Relaxed structures from a DFT study of these cases, among others:
- a parallel bilayer of SnS2 on HfS2 in AbC AbC stacking; sites lettered from the bottom, anions in capitals, strained to a common lattice
- a parallel bilayer of SnS2 on HfS2 in AbC BcA stacking; sites lettered from the bottom, anions in capitals, strained to a common lattice
- a parallel bilayer of SnS2 on HfS2 midway between AbC AbC and AbC BcA stacking; sites lettered from the bottom, anions in capitals, strained to a common lattice
- a parallel bilayer of SnS2 on HfS2 in AbC CaB stacking; sites lettered from the bottom, anions in capitals, strained to a common lattice
- a parallel bilayer of SnS2 on HfS2 sliding from AbC AbC to AbC BcA stacking; sites lettered from the bottom, anions in capitals, strained to a common lattice
- a parallel bilayer of SnS2 on HfS2 with its upper layer shifted 1/6 of the cell's long diagonal from AbC CaB stacking; sites lettered from the bottom, anions in capitals, strained to a common lattice
- a parallel bilayer of SnS2 on HfS2 with its upper layer shifted 5/12 of the cell's long diagonal from AbC CaB stacking; sites lettered from the bottom, anions in capitals, strained to a common lattice
- a parallel bilayer of SnS2 on HfS2 with its upper layer shifted 7/12 of the cell's long diagonal from AbC CaB stacking; sites lettered from the bottom, anions in capitals, strained to a common lattice

They can include metastable forms, forms that only their symmetry keeps from distorting, and reference structures, such as a clean host or a free molecule. Many lattices were held, and may come from another functional.

A free-standing sheet (1 Hf and 2 S atoms), relaxed in r2SCAN+rVV10:
3
Lattice="3.153 -1.8204 0 3.153 1.8204 0 0 0 17" pbc="T T F"
S 0 0 7.068
Hf 2.102 0 8.5
S 4.204 0 9.932

A free-standing sheet (2 S and 1 Sn atoms), relaxed in r2SCAN+rVV10:
3
Lattice="3.153 -1.8204 0 3.153 1.8204 0 0 0 17" pbc="T T F"
S 0 0 7.028
Sn 2.102 0 8.5
S 4.204 0 9.972

A free-standing sheet (1 Hf, 4 S and 1 Sn atoms), relaxed in r2SCAN+rVV10:
6
Lattice="3.153 -1.8204 0 3.153 1.8204 0 0 0 24" pbc="T T F"
S 0 0 7.262
Hf 2.102 0 8.694
S 4.204 0 10.125
S 4.204 0 13.793
Sn 0 0 15.266
S 2.102 0 16.739

A free-standing sheet (1 Hf, 4 S and 1 Sn atoms), relaxed in r2SCAN+rVV10 with the layers' lateral shift held:
6
Lattice="3.153 -1.8204 0 3.153 1.8204 0 0 0 24" pbc="T T F"
S 0.001 0 7.39
Hf 2.104 0 8.823
S 4.201 0 10.254
S 5.263 0 13.664
Sn 1.048 0 15.137
S 3.148 0 16.61

A free-standing sheet (1 Hf, 4 S and 1 Sn atoms), relaxed in r2SCAN+rVV10:
6
Lattice="3.153 -1.8204 0 3.153 1.8204 0 0 0 24" pbc="T T F"
S 0 0 7.575
Hf 2.102 0 9.007
S 4.204 0 10.439
S 0 0 13.48
Sn 2.102 0 14.953
S 4.204 0 16.425

A free-standing sheet (1 Hf, 4 S and 1 Sn atoms), relaxed in r2SCAN+rVV10 with the layers' lateral shift held:
6
Lattice="3.153 -1.8204 0 3.153 1.8204 0 0 0 24" pbc="T T F"
S 6.305 0 7.539
Hf 2.101 0 8.971
S 4.206 0 10.403
S 0.519 0 13.516
Sn 2.63 0 14.989
S 4.734 0 16.462

A free-standing sheet (1 Hf, 4 S and 1 Sn atoms), relaxed in r2SCAN+rVV10 with the layers' lateral shift held:
6
Lattice="3.153 -1.8204 0 3.153 1.8204 0 0 0 24" pbc="T T F"
S 0 0 7.503
Hf 2.102 0 8.935
S 4.204 0 10.367
S 1.047 0 13.552
Sn 3.154 0 15.025
S 5.258 0 16.497

A free-standing sheet (1 Hf, 4 S and 1 Sn atoms), relaxed in r2SCAN+rVV10 with the layers' lateral shift held:
6
Lattice="3.153 -1.8204 0 3.153 1.8204 0 0 0 24" pbc="T T F"
S 0 0 7.51
Hf 2.102 0 8.942
S 4.203 0 10.374
S 1.576 0 13.545
Sn 3.678 0 15.018
S 5.781 0 16.49

A free-standing sheet (1 Hf, 4 S and 1 Sn atoms), relaxed in r2SCAN+rVV10:
6
Lattice="3.153 -1.8204 0 3.153 1.8204 0 0 0 24" pbc="T T F"
S 0 0 7.532
Hf 2.102 0 8.963
S 4.204 0 10.396
S 2.102 0 13.523
Sn 4.204 0 14.996
S 0 0 16.468

A free-standing sheet (1 Hf, 4 S and 1 Sn atoms), relaxed in r2SCAN+rVV10 with the layers' lateral shift held:
6
Lattice="3.153 -1.8204 0 3.153 1.8204 0 0 0 24" pbc="T T F"
S 6.305 0 7.382
Hf 2.1 0 8.814
S 4.207 0 10.245
S 3.147 0 13.673
Sn 5.257 0 15.146
S 1.055 0 16.619

A free-standing sheet (1 Hf and 2 S atoms), relaxed in rev-vdW-DF2:
3
Lattice="3.1568 -1.8226 0 3.1568 1.8226 0 0 0 17" pbc="T T F"
S 0 0 7.059
Hf 2.105 0 8.5
S 4.209 0 9.941

A free-standing sheet (2 S and 1 Sn atoms), relaxed in rev-vdW-DF2:
3
Lattice="3.1568 -1.8226 0 3.1568 1.8226 0 0 0 17" pbc="T T F"
S 0 0 7.003
Sn 2.105 0 8.5
S 4.209 0 9.997

A free-standing sheet (1 Hf, 4 S and 1 Sn atoms), relaxed in rev-vdW-DF2:
6
Lattice="3.1568 -1.8226 0 3.1568 1.8226 0 0 0 24" pbc="T T F"
S 0 0 7.279
Hf 2.105 0 8.72
S 4.209 0 10.161
S 4.209 0 13.726
Sn 0 0 15.226
S 2.105 0 16.723

A free-standing sheet (1 Hf, 4 S and 1 Sn atoms), relaxed in rev-vdW-DF2 with the layers' lateral shift held:
6
Lattice="3.1568 -1.8226 0 3.1568 1.8226 0 0 0 24" pbc="T T F"
S 0.001 0 7.403
Hf 2.107 0 8.844
S 4.206 0 10.285
S 5.272 0 13.602
Sn 1.049 0 15.101
S 3.15 0 16.599

A free-standing sheet (1 Hf, 4 S and 1 Sn atoms), relaxed in rev-vdW-DF2:
6
Lattice="3.1568 -1.8226 0 3.1568 1.8226 0 0 0 24" pbc="T T F"
S 0 0 7.587
Hf 2.105 0 9.028
S 4.209 0 10.472
S 0 0 13.418
Sn 2.105 0 14.916
S 4.209 0 16.413

A free-standing sheet (1 Hf, 4 S and 1 Sn atoms), relaxed in rev-vdW-DF2 with the layers' lateral shift held:
6
Lattice="3.1568 -1.8226 0 3.1568 1.8226 0 0 0 24" pbc="T T F"
S -0.001 0 7.551
Hf 2.103 0 8.992
S 4.211 0 10.435
S 0.518 0 13.454
Sn 2.633 0 14.953
S 4.74 0 16.45

A free-standing sheet (1 Hf, 4 S and 1 Sn atoms), relaxed in rev-vdW-DF2 with the layers' lateral shift held:
6
Lattice="3.1568 -1.8226 0 3.1568 1.8226 0 0 0 24" pbc="T T F"
S 0 0 7.513
Hf 2.104 0 8.954
S 4.21 0 10.397
S 1.047 0 13.492
Sn 3.158 0 14.991
S 5.265 0 16.488

A free-standing sheet (1 Hf, 4 S and 1 Sn atoms), relaxed in rev-vdW-DF2 with the layers' lateral shift held:
6
Lattice="3.1568 -1.8226 0 3.1568 1.8226 0 0 0 24" pbc="T T F"
S 0 0 7.517
Hf 2.105 0 8.957
S 4.208 0 10.4
S 1.578 0 13.488
Sn 3.683 0 14.987
S 5.788 0 16.484

A free-standing sheet (1 Hf, 4 S and 1 Sn atoms), relaxed in rev-vdW-DF2:
6
Lattice="3.1568 -1.8226 0 3.1568 1.8226 0 0 0 24" pbc="T T F"
S 0 0 7.535
Hf 2.105 0 8.975
S 4.209 0 10.418
S 2.105 0 13.471
Sn 4.209 0 14.97
S 0 0 16.466

A free-standing sheet (1 Hf, 4 S and 1 Sn atoms), relaxed in rev-vdW-DF2 with the layers' lateral shift held:
6
Lattice="3.1568 -1.8226 0 3.1568 1.8226 0 0 0 24" pbc="T T F"
S 6.313 0 7.39
Hf 2.103 0 8.831
S 4.212 0 10.273
S 3.15 0 13.614
Sn 5.264 0 15.114
S 1.056 0 16.611

A free-standing sheet (1 Hf and 2 S atoms), relaxed in optB86b-vdW:
3
Lattice="3.152 -1.8198 0 3.152 1.8198 0 0 0 17" pbc="T T F"
S 0 0 7.056
Hf 2.101 0 8.5
S 4.203 0 9.944

A free-standing sheet (2 S and 1 Sn atoms), relaxed in optB86b-vdW:
3
Lattice="3.152 -1.8198 0 3.152 1.8198 0 0 0 17" pbc="T T F"
S 0 0 7.003
Sn 2.101 0 8.5
S 4.203 0 9.997

A free-standing sheet (1 Hf, 4 S and 1 Sn atoms), relaxed in optB86b-vdW:
6
Lattice="3.152 -1.8198 0 3.152 1.8198 0 0 0 24" pbc="T T F"
S 0 0 7.275
Hf 2.101 0 8.719
S 4.203 0 10.162
S 4.203 0 13.729
Sn 0 0 15.228
S 2.101 0 16.726

A free-standing sheet (1 Hf, 4 S and 1 Sn atoms), relaxed in optB86b-vdW with the layers' lateral shift held:
6
Lattice="3.152 -1.8198 0 3.152 1.8198 0 0 0 24" pbc="T T F"
S 0.001 0 7.399
Hf 2.104 0 8.842
S 4.199 0 10.286
S 5.263 0 13.605
Sn 1.047 0 15.105
S 3.145 0 16.603

A free-standing sheet (1 Hf, 4 S and 1 Sn atoms), relaxed in optB86b-vdW:
6
Lattice="3.152 -1.8198 0 3.152 1.8198 0 0 0 24" pbc="T T F"
S 0 0 7.579
Hf 2.101 0 9.022
S 4.203 0 10.468
S 0 0 13.425
Sn 2.101 0 14.924
S 4.203 0 16.422

A free-standing sheet (1 Hf, 4 S and 1 Sn atoms), relaxed in optB86b-vdW with the layers' lateral shift held:
6
Lattice="3.152 -1.8198 0 3.152 1.8198 0 0 0 24" pbc="T T F"
S -0.001 0 7.543
Hf 2.1 0 8.987
S 4.204 0 10.432
S 0.518 0 13.461
Sn 2.629 0 14.96
S 4.733 0 16.457

A free-standing sheet (1 Hf, 4 S and 1 Sn atoms), relaxed in optB86b-vdW with the layers' lateral shift held:
6
Lattice="3.152 -1.8198 0 3.152 1.8198 0 0 0 24" pbc="T T F"
S 0 0 7.506
Hf 2.101 0 8.95
S 4.203 0 10.394
S 1.045 0 13.498
Sn 3.154 0 14.997
S 5.257 0 16.495

A free-standing sheet (1 Hf, 4 S and 1 Sn atoms), relaxed in optB86b-vdW with the layers' lateral shift held:
6
Lattice="3.152 -1.8198 0 3.152 1.8198 0 0 0 24" pbc="T T F"
S 0 0 7.51
Hf 2.102 0 8.953
S 4.202 0 10.398
S 1.575 0 13.494
Sn 3.677 0 14.993
S 5.779 0 16.49

A free-standing sheet (1 Hf, 4 S and 1 Sn atoms), relaxed in optB86b-vdW:
6
Lattice="3.152 -1.8198 0 3.152 1.8198 0 0 0 24" pbc="T T F"
S 0 0 7.528
Hf 2.101 0 8.971
S 4.203 0 10.416
S 2.101 0 13.476
Sn 4.203 0 14.976
S 0 0 16.473

A free-standing sheet (1 Hf, 4 S and 1 Sn atoms), relaxed in optB86b-vdW with the layers' lateral shift held:
6
Lattice="3.152 -1.8198 0 3.152 1.8198 0 0 0 24" pbc="T T F"
S 6.303 0 7.386
Hf 2.1 0 8.83
S 4.205 0 10.274
S 3.146 0 13.618
Sn 5.256 0 15.117
S 1.055 0 16.615

A free-standing sheet (1 Hf and 2 S atoms), relaxed in LDA:
3
Lattice="3.1099 -1.7955 0 3.1099 1.7955 0 0 0 17" pbc="T T F"
S 0 0 7.07
Hf 2.073 0 8.5
S 4.147 0 9.93

A free-standing sheet (2 S and 1 Sn atoms), relaxed in LDA:
3
Lattice="3.1099 -1.7955 0 3.1099 1.7955 0 0 0 17" pbc="T T F"
S 0 0 7.019
Sn 2.073 0 8.5
S 4.147 0 9.981

A free-standing sheet (1 Hf, 4 S and 1 Sn atoms), relaxed in LDA:
6
Lattice="3.1099 -1.7955 0 3.1099 1.7955 0 0 0 24" pbc="T T F"
S 0 0 7.348
Hf 2.073 0 8.778
S 4.147 0 10.21
S 4.147 0 13.688
Sn 0 0 15.172
S 2.073 0 16.653

A free-standing sheet (1 Hf, 4 S and 1 Sn atoms), relaxed in LDA with the layers' lateral shift held:
6
Lattice="3.1099 -1.7955 0 3.1099 1.7955 0 0 0 24" pbc="T T F"
S 0 0 7.484
Hf 2.076 0 8.914
S 4.144 0 10.346
S 5.192 0 13.552
Sn 1.034 0 15.036
S 3.104 0 16.517

A free-standing sheet (1 Hf, 4 S and 1 Sn atoms), relaxed in LDA:
6
Lattice="3.1099 -1.7955 0 3.1099 1.7955 0 0 0 24" pbc="T T F"
S 0 0 7.687
Hf 2.073 0 9.116
S 4.147 0 10.552
S 0 0 13.348
Sn 2.073 0 14.832
S 4.147 0 16.313

A free-standing sheet (1 Hf, 4 S and 1 Sn atoms), relaxed in LDA with the layers' lateral shift held:
6
Lattice="3.1099 -1.7955 0 3.1099 1.7955 0 0 0 24" pbc="T T F"
S -0.001 0 7.65
Hf 2.072 0 9.079
S 4.148 0 10.514
S 0.51 0 13.385
Sn 2.594 0 14.87
S 4.67 0 16.351

A free-standing sheet (1 Hf, 4 S and 1 Sn atoms), relaxed in LDA with the layers' lateral shift held:
6
Lattice="3.1099 -1.7955 0 3.1099 1.7955 0 0 0 24" pbc="T T F"
S 0 0 7.603
Hf 2.072 0 9.032
S 4.147 0 10.466
S 1.031 0 13.432
Sn 3.112 0 14.917
S 5.187 0 16.398

A free-standing sheet (1 Hf, 4 S and 1 Sn atoms), relaxed in LDA with the layers' lateral shift held:
6
Lattice="3.1099 -1.7955 0 3.1099 1.7955 0 0 0 24" pbc="T T F"
S 0 0 7.603
Hf 2.073 0 9.032
S 4.146 0 10.466
S 1.553 0 13.433
Sn 3.629 0 14.917
S 5.703 0 16.398

A free-standing sheet (1 Hf, 4 S and 1 Sn atoms), relaxed in LDA:
6
Lattice="3.1099 -1.7955 0 3.1099 1.7955 0 0 0 24" pbc="T T F"
S 0 0 7.621
Hf 2.073 0 9.049
S 4.147 0 10.484
S 2.073 0 13.415
Sn 4.147 0 14.9
S 0 0 16.38

A free-standing sheet (1 Hf, 4 S and 1 Sn atoms), relaxed in LDA with the layers' lateral shift held:
6
Lattice="3.1099 -1.7955 0 3.1099 1.7955 0 0 0 24" pbc="T T F"
S 6.219 0 7.465
Hf 2.073 0 8.895
S 4.148 0 10.327
S 3.106 0 13.571
Sn 5.185 0 15.055
S 1.039 0 16.536

A free-standing sheet (1 Hf, 4 S and 1 Sn atoms), relaxed in r2SCAN+rVV10 with the layers' lateral shift held:
6
Lattice="3.153 -1.8204 0 3.153 1.8204 0 0 0 24" pbc="T T F"
S 3.153 1.819 7.453
Hf 2.102 -0.002 8.885
S 4.204 0.003 10.317
S 1.048 0.448 13.601
Sn 3.154 0.458 15.074
S 5.257 0.46 16.547
